Relaxed surfaces of Sc9Ga3O2 (P-3m1)

Miller indices refer to the conventional cell with roughly a = 6.2 Å, c = 7.6 Å. A slab's termination, or an adsorbate's site, needn't be the most stable one. Unless it was free, the lattice is the bulk crystal's, which may come from another functional.

A (10-11) slab (6 Ga, 4 O and 18 Sc atoms, net moment 4.4 μB), relaxed in RPBE with the first 14 atoms held:
28
Lattice="6.2568 0 0 3.1284 9.3904 0 0 0 21.5572" pbc="T T F"
O 3.128 6.241 9.648
Sc 1.566 1.57 9.666
Sc 4.69 1.57 9.666
O 6.257 3.159 9.682
Sc 4.693 4.7 9.665
Sc 7.821 4.7 9.665
Sc 4.695 7.831 9.664
Sc 7.819 7.831 9.664
Sc 3.128 0.008 11.875
Ga 6.257 0.01 11.879
Ga 3.128 3.137 11.877
Sc 6.257 3.137 11.877
Sc 3.128 6.266 11.879
Ga 6.257 6.265 11.876
Sc 3.128 0.005 7.353
Sc 3.128 6.274 7.439
Sc 6.257 3.128 7.455
Ga 6.257 0.011 7.714
Ga 3.128 3.118 7.729
Ga 6.257 6.274 7.724
Sc 1.568 1.576 14.052
Sc 4.689 1.576 14.052
Sc 1.559 4.671 14.052
Sc 4.698 4.671 14.052
Sc 4.699 7.883 14.058
Sc 7.814 7.883 14.058
O 3.128 0.051 14.212
O 6.257 3.109 14.16

A (10-11) slab (6 Ga, 4 O and 18 Sc atoms, net moment 4.2 μB), relaxed in RPBE with the first 14 atoms held:
28
Lattice="6.2568 0 0 3.1284 9.3904 0 0 0 21.5572" pbc="T T F"
Sc 3.128 0.005 6.103
Sc 6.257 3.128 6.205
Sc 3.128 6.274 6.189
Ga 6.257 0.011 6.464
Ga 3.128 3.118 6.479
Ga 6.257 6.274 6.474
Sc 1.566 1.57 8.416
Sc 4.69 1.57 8.416
O 6.257 3.159 8.432
Sc 4.693 4.7 8.415
Sc 7.821 4.7 8.415
O 3.128 6.241 8.398
Sc 4.695 7.831 8.414
Sc 7.819 7.831 8.414
Sc 6.257 3.142 10.649
Sc 3.128 6.274 10.669
Sc 6.257 9.368 10.697
Ga 6.257 0.012 10.765
Ga 3.128 3.147 10.762
Ga 6.257 6.253 10.782
Sc 1.566 1.577 12.854
Sc 4.691 1.577 12.854
Sc 1.556 4.668 12.86
Sc 4.701 4.668 12.86
Sc 4.698 7.878 12.883
Sc 7.816 7.878 12.883
O 3.128 0.051 13.032
O 6.257 3.11 12.966

A (10-11) slab (6 Ga, 4 O and 18 Sc atoms, net moment 4 μB), relaxed in RPBE with the first 14 atoms held:
28
Lattice="6.2568 0 0 3.1284 9.3904 0 0 0 21.5572" pbc="T T F"
O 3.128 0.051 6.095
O 6.257 3.109 6.147
Sc 4.699 7.883 6.249
Sc 7.814 7.883 6.249
Sc 1.568 1.576 6.255
Sc 4.689 1.576 6.255
Sc 1.559 4.671 6.255
Sc 4.698 4.671 6.255
Sc 3.128 0.008 8.432
Ga 6.257 0.01 8.428
Ga 3.128 3.137 8.43
Sc 6.257 3.137 8.43
Sc 3.128 6.266 8.428
Ga 6.257 6.265 8.432
O 6.257 3.145 10.635
Sc 1.568 1.552 10.746
Sc 4.689 1.552 10.746
Sc 4.692 4.703 10.711
Sc 7.821 4.703 10.711
O 3.128 6.26 10.662
Sc 4.701 7.848 10.75
Sc 7.812 7.848 10.75
Ga 3.128 3.134 12.631
Ga 6.257 6.263 12.635
Ga 6.257 0.01 12.673
Sc 6.257 3.139 12.9
Sc 3.128 6.265 12.913
Sc 3.128 0.009 13.068

A (10-11) slab with N added as an adsorbate (6 Ga, 1 N, 4 O and 18 Sc atoms, net moment 1.7 μB), relaxed in RPBE with the first 14 atoms held:
29
Lattice="6.2568 0 0 3.1284 9.3904 0 0 0 21.5572" pbc="T T F"
Sc 3.128 0.005 6.103
Sc 6.257 3.128 6.205
Sc 3.128 6.274 6.189
Ga 6.257 0.011 6.464
Ga 3.128 3.118 6.479
Ga 6.257 6.274 6.474
Sc 1.566 1.57 8.416
Sc 4.69 1.57 8.416
O 6.257 3.159 8.432
Sc 4.693 4.7 8.415
Sc 7.821 4.7 8.415
O 3.128 6.241 8.398
Sc 4.695 7.831 8.414
Sc 7.819 7.831 8.414
Sc 6.257 3.154 10.647
Ga 6.257 0.015 10.748
Ga 3.128 3.123 10.747
Sc 3.128 6.267 10.652
Ga 6.257 6.26 10.74
Sc 6.257 9.371 10.689
Sc 1.565 1.566 12.849
Sc 4.692 1.566 12.849
O 6.257 3.124 12.948
Sc 1.582 4.719 12.872
Sc 4.675 4.719 12.872
N 3.128 6.261 12.881
Sc 4.675 7.807 12.893
Sc 7.838 7.807 12.893
O 3.128 0.013 13.013

A (10-11) slab (9 Ga, 6 O and 27 Sc atoms, net moment 10.4 μB), relaxed in r2SCAN with the first 14 atoms held:
42
Lattice="6.1681 0 0 3.084 9.2522 0 0 0 25.8328" pbc="T T F"
Sc 1.552 1.534 11.829
Sc 4.616 1.534 11.829
O 6.168 3.107 11.844
Sc 1.542 4.626 11.828
Sc 4.626 4.626 11.828
O 3.084 6.146 11.812
Sc 4.636 7.719 11.827
Sc 7.7 7.719 11.827
Ga 0 0 14.008
Sc 3.084 0.001 13.995
Ga 3.084 3.084 14.008
Sc 6.168 3.084 14.008
Sc 3.084 6.167 14.021
Ga 6.168 6.169 14.009
O 3.084 6.228 7.414
O 6.168 9.204 7.372
Sc 1.531 1.512 7.477
Sc 4.637 1.512 7.477
Sc 4.642 4.66 7.489
Sc 7.695 4.66 7.489
Sc 4.631 7.715 7.504
Sc 7.706 7.715 7.504
Ga 3.084 3.097 9.568
Sc 6.168 3.082 9.625
Ga 6.168 6.17 9.607
Ga 3.084 9.248 9.607
Sc 3.084 0.026 9.667
Sc 3.084 6.156 9.653
O 3.084 0.003 16.219
Sc 1.54 1.538 16.229
Sc 4.628 1.538 16.229
O 6.168 3.077 16.196
Sc 1.548 4.642 16.262
Sc 4.62 4.642 16.262
Sc 4.613 7.694 16.265
Sc 7.724 7.694 16.265
Ga 6.168 0.002 18.141
Ga 3.084 3.088 18.131
Ga 6.168 6.166 18.168
Sc 3.084 0.008 18.435
Sc 6.168 3.073 18.426
Sc 3.084 6.167 18.588

A (11-20) slab (12 Ga, 8 O and 36 Sc atoms, net moment 21.2 μB), relaxed in r2SCAN:
56
Lattice="7.5545 0 0 0 10.6834 0 0 0 27.2559" pbc="T T F"
Sc 2.136 6.513 7.73
Sc 7.2 2.887 7.846
Sc 4.808 9.972 7.806
Sc 2.566 3.539 8.893
Sc 5.11 7.056 8.884
Sc 0.073 10.638 8.926
O 1.136 1.838 8.983
O 6.251 8.958 8.991
Ga 0.148 5.246 9.23
Ga 2.67 8.818 9.215
Ga 5.169 1.654 9.257
Sc 2.675 0.796 10.24
Sc 5.219 4.313 10.324
Sc 0.151 7.891 10.26
Sc 2.673 6.128 10.67
Sc 0.152 2.56 10.777
Sc 5.197 9.676 10.772
Ga 2.547 3.545 12.04
Ga 5.071 7.087 12.017
O 6.325 3.553 12.125
O 1.241 7.131 12.064
Sc 2.496 8.939 12.148
Ga 0.026 10.671 12.061
Sc 5.018 1.763 12.2
Sc 7.55 5.354 12.151
Sc 2.353 1.013 13.431
Sc 4.857 4.563 13.422
Sc 7.394 8.132 13.393
Sc 2.353 6.354 13.824
Sc 4.857 9.905 13.834
Sc 7.394 2.791 13.863
Sc 7.55 0.012 15.105
Sc 2.496 3.598 15.107
Sc 5.018 7.105 15.056
O 6.325 8.895 15.131
Ga 5.071 1.745 15.239
O 1.241 1.789 15.191
Ga 0.026 5.329 15.195
Ga 2.547 8.887 15.216
Sc 5.197 4.334 16.484
Sc 0.152 7.902 16.479
Sc 2.673 0.786 16.585
Sc 5.219 9.655 16.932
Sc 0.151 2.55 16.996
Sc 2.675 6.138 17.016
Ga 2.67 3.477 18.041
Ga 5.169 6.996 17.999
Ga 0.148 10.588 18.026
O 6.251 3.617 18.265
Sc 0.073 5.296 18.33
O 1.136 7.18 18.273
Sc 5.11 1.714 18.372
Sc 2.566 8.881 18.363
Sc 4.808 4.63 19.45
Sc 7.2 8.229 19.41
Sc 2.136 1.171 19.526

A (01-12) slab (12 Ga, 8 O and 36 Sc atoms, net moment 21.1 μB), relaxed in r2SCAN:
56
Lattice="6.1681 0 0 0 13.0846 0 0 0 27.2533" pbc="T T F"
Sc 5.335 6.56 7.724
Sc 4.923 2.155 7.816
Sc 4.938 10.928 7.814
Sc 3.013 4.41 8.84
Sc 3.006 8.665 8.83
Sc 2.994 0.014 8.958
O 3.153 2.185 9.011
O 3.195 10.922 8.977
Ga 6.009 0.004 9.215
Ga 5.977 4.349 9.234
Ga 5.985 8.743 9.258
Sc 1.36 10.876 10.209
Sc 1.333 2.224 10.273
Sc 1.332 6.532 10.331
Sc 4.441 6.547 10.656
Sc 4.422 2.201 10.765
Sc 4.447 10.876 10.774
Ga 3.023 4.397 12.018
Ga 3.042 8.692 12.043
Ga 3.065 13.08 12.05
O 6.15 2.192 12.075
O 6.148 6.531 12.11
Sc 6.163 4.361 12.16
Sc 0.012 8.739 12.183
Sc 0.022 13.071 12.153
Sc 1.752 2.178 13.383
Sc 1.748 10.911 13.383
Sc 1.692 6.538 13.469
Sc 4.776 6.547 13.784
Sc 4.832 2.173 13.87
Sc 4.836 10.906 13.871
Sc 3.106 0.014 15.101
Sc 3.096 4.345 15.071
O 3.064 6.554 15.143
Sc 3.079 8.723 15.093
Ga 6.149 0.004 15.204
Ga 6.126 4.392 15.21
Ga 6.107 8.688 15.235
O 3.066 10.893 15.178
Sc 1.363 2.209 16.479
Sc 1.338 10.883 16.489
Sc 1.357 6.537 16.597
Sc 4.416 6.553 16.922
Sc 4.444 2.209 17.044
Sc 4.417 10.86 16.981
Ga 2.901 4.341 17.996
Ga 2.893 8.735 18.019
Ga 2.925 13.08 18.038
O 0.069 10.899 18.243
O 0.111 2.163 18.277
Sc 6.078 13.071 18.296
Sc 6.09 4.42 18.424
Sc 6.097 8.675 18.414
Sc 1.854 2.157 19.44
Sc 1.839 10.93 19.437
Sc 2.251 6.524 19.53

A (02-21) slab (15 Ga, 10 O and 45 Sc atoms, net moment 18.6 μB), relaxed in r2SCAN:
70
Lattice="6.1681 0 0 -3.084 16.0254 0 0 0 27.472" pbc="T T F"
O 3.084 1.754 7.751
Sc 1.539 0.848 8.583
Sc 4.629 0.848 8.583
Sc 3.084 3.547 8.589
Sc 1.509 6.286 8.638
Sc 4.659 6.286 8.638
Sc 0 8.923 8.627
Sc 3.084 14.191 8.649
Sc -1.544 11.576 8.656
Sc 1.544 11.576 8.656
Ga 3.084 8.931 8.83
Ga 0 14.211 8.836
Ga 0 3.587 8.857
O 0 0 9.931
O 0 10.674 9.983
Sc 0 1.787 11.167
Ga 3.084 1.786 11.234
Sc 1.555 4.439 11.184
Sc 4.613 4.439 11.184
Ga 0 7.135 11.175
Sc 3.084 7.138 11.181
Sc -1.538 9.8 11.215
Sc 1.538 9.8 11.216
Sc 0 12.474 11.238
Ga 3.084 12.458 11.186
Sc -1.526 15.148 11.223
Sc 1.527 15.148 11.223
O 0 3.53 12.485
O 3.084 8.938 12.474
Ga 0 0.002 13.748
Sc 1.542 2.671 13.736
Sc 4.626 2.671 13.736
Ga 3.084 5.34 13.724
Sc 0 5.35 13.74
Sc -1.534 8 13.732
Sc 1.534 7.999 13.732
Ga 0 10.684 13.736
Sc 3.084 10.684 13.736
Sc -1.534 13.368 13.74
Sc 1.534 13.368 13.74
Sc 0 16.017 13.732
O 3.084 1.812 14.987
O 3.084 12.429 14.998
Ga 0 3.556 16.238
Sc 1.526 6.219 16.249
Sc 4.641 6.219 16.249
Sc 0 8.893 16.234
Sc 1.529 0.903 16.288
Sc 4.639 0.903 16.288
Sc 3.084 3.554 16.305
Ga 3.084 8.909 16.286
Sc -1.538 11.567 16.257
Sc 1.538 11.567 16.257
Ga 0 14.232 16.297
Sc 3.084 14.229 16.291
O 3.084 5.342 17.541
O 0 10.693 17.489
Ga 3.084 1.755 18.615
Ga 0 7.156 18.636
Ga 3.084 12.436 18.642
Sc 3.084 7.177 18.823
Sc -1.544 9.791 18.816
Sc 1.544 9.791 18.816
Sc 0 12.444 18.845
Sc -1.509 15.081 18.834
Sc 1.509 15.081 18.834
Sc 0 1.795 18.883
Sc 1.545 4.494 18.889
Sc 4.623 4.494 18.889
O 0 3.588 19.721

A (10-12) slab (12 Ga, 8 O and 36 Sc atoms, net moment 16.6 μB), relaxed in r2SCAN with the first 24 atoms held:
56
Lattice="6.1681 0 0 0 13.0846 0 0 0 26.7242" pbc="T T F"
Ga 0 2.908 11.05
Sc 3.084 2.902 11.062
O 3.084 9.466 11.073
Sc 1.542 10.904 11.564
Sc 4.626 10.904 11.564
Sc 0 5.821 12.066
Ga 3.084 5.815 12.078
O 0 12.342 12.055
Sc 1.552 0.735 12.594
Sc 4.616 0.735 12.594
Ga 0 8.723 13.106
Sc 3.084 8.723 13.106
Sc 1.552 3.626 13.618
Sc 4.616 3.626 13.618
Sc 0 11.625 14.146
Ga 3.084 11.631 14.134
O 0 5.105 14.157
Sc 1.542 6.543 14.648
Sc 4.626 6.543 14.648
O 3.084 7.98 15.139
Ga 0 1.454 15.162
Sc 3.084 1.46 15.15
Sc 1.532 9.459 15.678
Sc 4.636 9.459 15.678
Sc 1.492 12.319 7.575
Sc 4.676 12.319 7.575
Sc 0 7.734 7.852
O 0 0.786 7.959
Ga 3.084 7.274 8.252
Sc 1.538 2.167 8.503
Sc 4.63 2.167 8.503
Sc 3.084 10.007 8.893
O 3.084 3.592 8.956
Ga 0 10.302 9.116
Sc 1.547 5.114 9.355
Sc 4.621 5.114 9.355
Ga 3.084 13.082 9.997
Sc 0 0.04 10.065
Sc 1.521 7.977 10.523
Sc 4.647 7.977 10.523
Sc 0 4.257 16.138
Ga 3.084 4.374 16.196
Sc 1.533 12.326 16.701
Sc 4.635 12.326 16.701
Ga 0 7.246 17.136
O 3.084 0.73 17.267
Sc 3.084 7.527 17.354
Sc 1.516 2.122 17.874
Sc 4.652 2.122 17.874
Ga 3.084 10.277 18.001
O 0 3.618 18.22
Sc 0 10.086 18.42
Sc 1.524 5.172 18.541
Sc 4.644 5.172 18.541
Ga 0 13.016 18.975
Sc 3.084 12.825 19.251

A (20-21) slab (15 Ga, 10 O and 45 Sc atoms, net moment 20.3 μB), relaxed in r2SCAN:
70
Lattice="6.1681 0 0 3.084 16.0254 0 0 0 26.6577" pbc="T T F"
Sc 6.168 9.686 7.33
Sc 1.573 2.114 7.642
Sc 4.595 2.114 7.642
Ga 3.084 9.989 7.721
O 3.084 0.547 7.859
Sc 3.084 7.079 8.248
Sc 4.636 15.174 8.345
Sc 7.7 15.174 8.345
Ga 6.168 7.207 8.582
O 3.084 13.711 8.714
Sc 4.618 12.14 8.947
Sc 7.718 12.14 8.947
Sc 6.168 4.435 8.985
Ga 3.084 4.134 9.209
Ga 6.168 1.165 9.986
Sc 4.617 9.226 9.959
Sc 7.719 9.226 9.959
Sc 3.084 1.153 10.072
O 3.084 7.69 10.388
Sc 1.553 6.243 10.837
Sc 4.615 6.243 10.837
Sc 3.084 14.189 10.832
Ga 6.168 14.239 10.77
O 6.168 4.772 11.197
Sc 1.529 3.254 11.624
Sc 4.639 3.254 11.624
Ga 3.084 11.311 11.629
Sc 6.168 11.369 11.594
Sc 1.535 0.3 12.519
Sc 4.633 0.3 12.519
Sc 3.084 8.316 12.524
Ga 6.168 8.326 12.514
O 3.084 14.804 12.906
Ga 3.084 5.342 13.329
Sc 6.168 5.342 13.329
Sc 4.626 13.355 13.329
Sc 7.71 13.355 13.329
O 6.168 11.905 13.751
Sc 3.084 2.367 14.134
Ga 6.168 2.358 14.144
Sc 4.633 10.384 14.138
Sc 7.703 10.384 14.138
Sc 1.529 7.429 15.034
Sc 4.639 7.429 15.034
Ga 6.168 15.398 15.028
Sc 3.084 15.34 15.063
O 6.168 5.911 15.461
Sc 1.553 4.44 15.82
Sc 4.615 4.44 15.82
Sc 6.168 12.52 15.825
Ga 3.084 12.47 15.888
O 3.084 2.993 16.27
Sc 3.084 9.53 16.585
Sc 1.551 1.458 16.699
Sc 4.617 1.458 16.699
Ga 6.168 9.519 16.671
Ga 3.084 6.549 17.449
Sc 6.168 6.249 17.673
Sc 4.634 14.569 17.711
Sc 7.702 14.569 17.711
O 6.168 12.998 17.943
Ga 6.168 3.477 18.075
Sc 4.616 11.535 18.313
Sc 7.72 11.535 18.313
Sc 3.084 3.604 18.41
O 3.084 10.137 18.799
Ga 3.084 0.695 18.936
Sc 4.595 8.569 19.016
Sc 7.741 8.569 19.016
Sc 6.168 0.998 19.328

A (02-21) slab (15 Ga, 10 O and 45 Sc atoms, net moment 18.3 μB), relaxed in r2SCAN with the first 28 atoms held:
70
Lattice="6.1681 0 0 -3.084 16.0254 0 0 0 26.2494" pbc="T T F"
Sc 0 1.781 11.236
Ga 3.084 1.781 11.236
Sc 1.552 4.456 11.229
Sc 4.616 4.456 11.229
Ga 0 7.122 11.237
Sc 3.084 7.113 11.228
Sc -1.542 9.793 11.236
Sc 1.542 9.793 11.236
Sc 0 12.474 11.245
Ga 3.084 12.464 11.236
Sc -1.532 15.131 11.244
Sc 1.532 15.131 11.244
O 0 3.535 12.505
O 3.084 8.929 12.486
Sc -1.532 13.359 13.747
Sc 1.532 13.359 13.747
Sc 0 16.015 13.746
Ga 0 0 13.755
Sc 1.542 2.671 13.755
Sc 4.626 2.671 13.755
Ga 3.084 5.342 13.754
Sc 0 5.352 13.763
Sc -1.532 8.008 13.762
Sc 1.532 8.008 13.762
Ga 0 10.684 13.755
Sc 3.084 10.684 13.755
O 3.084 1.807 15.004
O 3.084 12.438 15.023
O 3.084 1.735 7.774
O 0 7.168 7.761
Sc 1.535 0.846 8.618
Sc 4.633 0.846 8.618
Sc 3.084 3.508 8.641
Sc 1.528 6.272 8.63
Sc 4.64 6.272 8.63
Sc 0 8.955 8.614
Sc -1.555 11.593 8.687
Sc 1.555 11.593 8.687
Sc 3.084 14.201 8.672
Ga 0 3.567 8.903
Ga 3.084 8.939 8.881
Ga 0 14.204 8.852
O 0 0.004 9.965
O 0 10.673 9.995
Sc 1.534 0.899 16.307
Sc 4.634 0.899 16.307
Ga 0 3.561 16.312
Sc 3.084 3.572 16.284
Sc 1.533 6.24 16.271
Sc 4.635 6.24 16.271
Sc 0 8.899 16.269
Ga 3.084 8.913 16.313
Sc -1.539 11.57 16.283
Sc 1.539 11.57 16.283
Ga 0 14.238 16.316
Sc 3.084 14.234 16.307
O 3.084 5.331 17.526
O 0 10.7 17.52
Ga 3.084 1.803 18.657
Ga 0 7.132 18.662
Ga 3.084 12.443 18.662
Sc 3.084 7.14 18.843
Sc -1.545 9.789 18.85
Sc 1.545 9.789 18.85
Sc 0 1.839 18.853
Sc 1.534 4.471 18.864
Sc 4.634 4.471 18.864
Sc 0 12.457 18.868
Sc -1.513 15.113 18.856
Sc 1.513 15.113 18.856

A (0001) slab (6 Ga, 4 O and 18 Sc atoms, net moment 7.3 μB), relaxed in r2SCAN:
28
Lattice="6.1681 0 0 -3.084 5.3417 0 0 0 27.5036" pbc="T T F"
Sc 1.537 0.887 7.405
Sc 4.631 0.887 7.405
Sc 3.084 3.567 7.405
Ga 0 3.561 7.567
O 3.084 1.781 8.734
Ga 0 0 9.933
Sc 3.084 0.001 9.969
Sc 1.543 2.67 9.969
Sc 4.625 2.67 9.969
O 0 3.561 11.214
Sc 0 1.767 12.504
Ga 3.084 1.781 12.491
Sc -1.554 4.458 12.504
Sc 1.554 4.458 12.504
Sc 1.53 0.883 14.999
Sc 4.638 0.883 14.999
Ga 0 3.561 15.012
Sc 3.084 3.575 14.999
O 3.084 1.781 16.289
Sc -1.541 2.671 17.534
Sc 1.541 2.671 17.534
Sc 0 5.341 17.534
Ga 0 0 17.571
O 0 3.561 18.77
Ga 3.084 1.781 19.936
Sc 0 1.775 20.099
Sc -1.547 4.454 20.099
Sc 1.547 4.454 20.099

A (10-13) slab (15 Ga, 10 O and 45 Sc atoms, net moment 18 μB), relaxed in r2SCAN with the first 28 atoms held:
70
Lattice="6.1681 0 0 3.084 17.7165 0 0 0 25.9089" pbc="T T F"
Ga 3.084 8.053 10.867
Sc 6.168 8.053 10.867
Sc 4.636 13.161 11.25
Sc 7.7 13.161 11.25
O 3.084 4.307 11.271
Ga 3.084 0.537 11.626
Sc 6.168 0.545 11.615
Sc 1.542 5.637 12.005
Sc 4.626 5.637 12.005
Sc 3.084 10.73 12.396
Ga 6.168 10.738 12.385
O 6.168 6.967 12.74
Sc 4.636 15.83 12.761
Sc 7.7 15.83 12.761
Sc 3.084 3.221 13.144
Ga 6.168 3.221 13.144
Sc 1.552 8.329 13.527
Sc 4.616 8.329 13.527
O 3.084 17.192 13.549
Ga 3.084 13.422 13.903
Sc 6.168 13.429 13.893
Sc 1.542 0.805 14.283
Sc 4.626 0.805 14.283
Ga 3.084 5.906 14.663
Sc 6.168 5.898 14.674
O 3.084 2.136 15.017
Sc 4.616 10.998 15.039
Sc 7.72 10.998 15.039
Sc 4.639 15.167 7.685
Sc 7.697 15.167 7.685
Sc 6.168 3.163 7.785
Ga 3.084 2.638 8.116
Sc 1.509 7.706 8.223
Sc 4.659 7.706 8.224
O 6.168 16.599 8.208
Sc 3.084 12.665 8.427
Ga 6.168 12.941 8.728
Sc 1.555 0.32 8.821
Sc 4.613 0.32 8.821
O 6.168 9.107 8.986
Sc 3.084 5.254 9.244
Ga 6.168 5.461 9.468
Sc 4.664 10.46 9.706
Sc 7.673 10.46 9.706
Ga 3.084 15.58 10.124
Sc 6.168 15.657 10.22
O 3.084 11.79 10.426
Sc 1.523 2.945 10.454
Sc 4.645 2.945 10.454
Sc 3.084 16.083 15.391
Ga 6.168 16.123 15.484
Sc 1.522 3.503 15.821
Sc 4.646 3.503 15.821
O 6.168 12.343 15.866
Ga 6.168 8.559 16.066
Sc 3.084 8.696 16.476
Sc 4.609 13.661 16.663
Sc 7.728 13.66 16.663
Ga 6.168 0.981 16.802
Sc 3.084 1.182 17.019
O 3.084 15.066 17.283
Ga 3.085 11.408 17.407
Sc 1.547 6.1 17.501
Sc 4.621 6.101 17.502
Sc 6.167 11.065 17.652
O 3.084 7.287 17.865
Sc 4.577 16.478 18.067
Sc 7.759 16.478 18.067
Ga 3.084 3.761 18.184
Sc 6.168 3.236 18.499

A (01-13) slab (15 Ga, 10 O and 45 Sc atoms, net moment 15.7 μB), relaxed in r2SCAN:
70
Lattice="6.1681 0 0 -3.084 17.7165 0 0 0 26.2887" pbc="T T F"
Sc 1.932 2.462 7.78
Sc 0.012 9.04 7.822
Ga 3.01 9.279 8.068
Sc 1.5 15.615 8.19
Sc -1.509 15.823 8.213
O -0.055 7.001 8.345
Sc 0.019 4.844 8.383
Ga 2.943 4.836 8.842
Sc -1.62 11.592 8.805
Sc 1.494 11.618 8.91
O 0.166 2.725 8.954
Sc -0.03 0.554 9.259
Ga 3.048 0.413 9.421
Sc 4.433 7.166 9.534
Sc 1.442 7.206 9.784
Sc 4.476 2.91 10.131
Ga -0.009 13.973 10.131
Sc 3.089 13.987 10.237
O 3.086 11.819 10.491
Sc 1.395 3.043 10.701
Sc 3.072 9.681 10.821
Ga 0.005 9.754 10.807
O 3.06 7.536 11.233
Sc 1.523 16.401 11.184
Sc -1.568 16.411 11.266
Ga -0.02 5.384 11.609
Sc 3.119 5.368 11.729
Sc -1.478 12.064 11.942
Sc 1.588 12.079 12.037
Ga 0.023 1.03 12.378
Sc 3.111 1.09 12.399
Sc 4.809 7.801 12.549
O 0.011 16.618 12.793
Sc 1.716 7.846 12.938
Sc 0.005 14.495 13.144
Ga 3.09 14.495 13.144
Sc 4.8 3.428 13.351
O 0.011 12.372 13.495
Sc 1.725 3.473 13.74
Sc 0.027 10.184 13.89
Ga 3.107 10.244 13.91
Sc -1.478 16.926 14.347
Sc 1.588 16.912 14.251
Sc 0.035 5.906 14.559
Ga 3.064 5.89 14.679
Sc -1.568 12.579 15.023
O -0.024 3.738 15.056
Sc 1.523 12.589 15.105
Ga 3.089 1.52 15.482
Sc -0.012 1.593 15.468
Sc 4.48 8.231 15.588
O 3.086 17.171 15.797
Sc 3.089 15.003 16.052
Sc 1.392 8.364 16.157
Ga -0.009 15.017 16.158
Sc 4.526 4.068 16.505
Sc 1.349 4.108 16.755
Ga -0.036 10.861 16.868
Sc 3.054 10.72 17.03
O 3.25 8.549 17.334
Ga -0.141 6.438 17.447
Sc 1.494 17.373 17.378
Sc -1.62 17.399 17.484
O 3.029 4.273 17.944
Sc 3.103 6.43 17.906
Sc -1.509 13.168 18.076
Sc 1.5 13.376 18.099
Ga -0.074 1.995 18.22
Sc 3.096 2.234 18.467
Sc -1.152 8.812 18.509

A (10-10) slab (12 Ga, 8 O and 36 Sc atoms, net moment 19.3 μB), relaxed in r2SCAN:
56
Lattice="6.1681 0 0 0 15.1089 0 0 0 25.5834" pbc="T T F"
Sc 1.475 0.076 7.532
Sc 4.693 0.076 7.532
Sc 3.084 2.488 8.336
Sc 3.084 9.658 8.361
O 0 13.903 8.429
Ga 0 2.42 8.501
O 0 6.188 8.574
Ga 0 10.218 8.618
Sc 1.541 12.524 9.116
Sc 4.627 12.524 9.116
Sc 1.521 5.081 9.158
Sc 4.647 5.081 9.158
Sc 0 7.701 9.86
Ga 3.084 15.104 10.11
Ga 3.084 7.475 10.219
Sc 0 15.034 10.25
Sc 1.543 2.508 10.978
Sc 4.626 2.508 10.978
Sc 1.561 10.109 10.999
Sc 4.607 10.109 10.999
O 0 8.771 11.848
Sc 3.084 12.677 11.849
Ga 0 5.004 11.913
Sc 3.084 5.009 11.86
Ga 0 12.605 11.93
O 0 1.237 11.951
Sc 1.528 7.508 12.684
Sc 4.64 7.508 12.684
Sc 1.556 0.046 12.899
Sc 4.612 0.046 12.899
O 3.084 6.317 13.632
Sc 0 2.546 13.724
Ga 3.084 2.55 13.67
Sc 0 9.987 13.734
Ga 3.084 10.058 13.653
O 3.084 13.892 13.735
Sc 1.542 5.046 14.606
Sc 4.627 5.046 14.606
Sc 1.523 12.555 14.584
Sc 4.645 12.555 14.584
Sc 3.084 7.629 15.334
Ga 0 0.08 15.364
Ga 0 7.559 15.473
Sc 3.084 14.962 15.723
Sc 1.563 2.474 16.425
Sc 4.605 2.474 16.425
Sc 1.543 10.139 16.468
Sc 4.626 10.139 16.468
O 3.084 1.366 17.009
Ga 3.084 12.445 16.965
Ga 3.084 5.135 17.083
Sc 0 5.066 17.247
O 3.084 8.76 17.154
Sc 0 13.005 17.223
Sc 1.609 7.478 18.052
Sc 4.559 7.478 18.052

A (11-22) slab (15 Ga, 10 O and 45 Sc atoms, net moment 19.9 μB), relaxed in r2SCAN with the first 25 atoms held:
70
Lattice="9.7527 0 0 0 10.6834 0 0 0 26.8293" pbc="T T F"
Sc 0.975 2.671 11.428
Sc 0.975 8.013 11.428
Ga 3.901 3.561 11.826
Sc 3.906 8.914 11.83
O 8.799 8.903 11.844
Sc 6.828 4.457 12.213
Sc 6.816 9.799 12.228
Sc 0 0 12.622
Ga 0 5.342 12.622
Sc 2.937 0.885 13.017
Sc 2.925 6.226 13.032
O 0.954 1.781 13.401
Sc 5.847 1.769 13.415
Ga 5.852 7.122 13.418
Sc 8.778 2.671 13.817
Sc 8.778 8.013 13.817
Sc 1.956 3.573 14.219
O 6.849 3.561 14.233
Ga 1.951 8.903 14.215
Sc 4.865 4.457 14.617
Sc 4.878 9.799 14.601
Ga 7.802 0 15.011
Sc 7.802 5.342 15.011
Sc 0.974 0.885 15.421
Sc 0.987 6.226 15.406
Sc 0.745 9.585 7.533
Sc 3.802 0.021 7.9
Sc 6.76 0.758 8.208
Ga 4.093 5.364 8.185
Sc 6.733 6.713 8.18
Sc 0.038 1.704 8.702
O 4.89 1.773 8.663
Sc 3.011 2.795 8.914
Ga 9.711 7.167 8.864
Sc 3.008 7.929 8.916
Sc 5.918 3.591 9.321
O 1.028 3.503 9.442
Ga 5.768 9.018 9.575
Sc 8.821 4.504 9.748
Sc 8.671 9.711 9.803
Sc 1.949 5.353 10.091
Ga 1.912 10.659 10.206
Sc 4.899 6.243 10.629
Sc 4.855 0.898 10.67
Ga 7.821 1.788 10.981
O 2.898 7.132 11.002
Sc 7.804 7.076 11.053
Ga 3.89 1.759 15.844
Sc 3.915 7.126 15.767
O 8.768 7.091 15.808
Sc 6.821 2.637 16.155
Sc 6.822 7.997 16.177
Sc 0.005 8.934 16.517
Ga 9.731 3.55 16.591
O 4.885 8.886 16.664
Sc 2.927 9.854 17.108
Ga 5.902 5.299 17.315
Sc 2.801 4.673 17.376
Sc 5.875 10.647 17.5
Sc 8.731 0.795 17.777
Sc 8.874 6.35 17.93
Ga 1.97 7.307 17.954
O 6.814 1.815 18.129
Sc 1.789 1.874 18.343
Sc 4.925 2.775 18.561
Sc 4.945 7.815 18.565
Ga 7.768 8.891 18.705
O 3.038 3.316 18.851
Sc 7.878 3.542 18.876
Sc 0.698 9.264 19.416
